Relaxed crystal structures

Fe2Co (Cmcm), relaxed in r2SCAN:
{"group": "Cmcm", "cell": {"a": 2.832, "b": 12.143, "c": 4.01}, "sites": [["Fe", "4c", 0, 0.0824, 0.25], ["Fe", "4c", 0, 0.753, 0.25], ["Co", "4c", 0, 0.4173, 0.25]]}

Fe2Rh (Cmcm), relaxed in r2SCAN:
{"group": "Cmcm", "cell": {"a": 2.935, "b": 12.592, "c": 4.184}, "sites": [["Fe", "4c", 0, 0.0876, 0.25], ["Fe", "4c", 0, 0.7495, 0.25], ["Rh", "4c", 0, 0.417, 0.25]]}

Os2Ir (Cmcm), relaxed in r2SCAN:
{"group": "Cmcm", "cell": {"a": 2.735, "b": 14.254, "c": 4.332}, "sites": [["Os", "4c", 0, 0.1136, 0.25], ["Os", "4c", 0, 0.7763, 0.25], ["Ir", "4c", 0, 0.4441, 0.25]]}

Os2Pt (Cmcm), relaxed in r2SCAN:
{"group": "Cmcm", "cell": {"a": 2.748, "b": 14.412, "c": 4.382}, "sites": [["Os", "4c", 0, 0.119, 0.25], ["Os", "4c", 0, 0.7743, 0.25], ["Pt", "4c", 0, 0.4453, 0.25]]}
